Relaxed crystal structures

CoPt2 (Cmcm), relaxed in r2SCAN:
{"group": "Cmcm", "cell": {"a": 2.716, "b": 14.153, "c": 4.399}, "sites": [["Co", "4c", 0, 0.0527, 0.25], ["Pt", "4c", 0, 0.3983, 0.25], ["Pt", "4c", 0, 0.7158, 0.25]]}

CoPt3 (Cmmm), relaxed in r2SCAN:
{"group": "Cmmm", "cell": {"a": 7.686, "b": 5.487, "c": 2.76}, "sites": [["Co", "2a", 0, 0, 0], ["Pt", "2b", 0.5, 0, 0], ["Pt", "4f", 0.25, 0.25, 0.5]]}
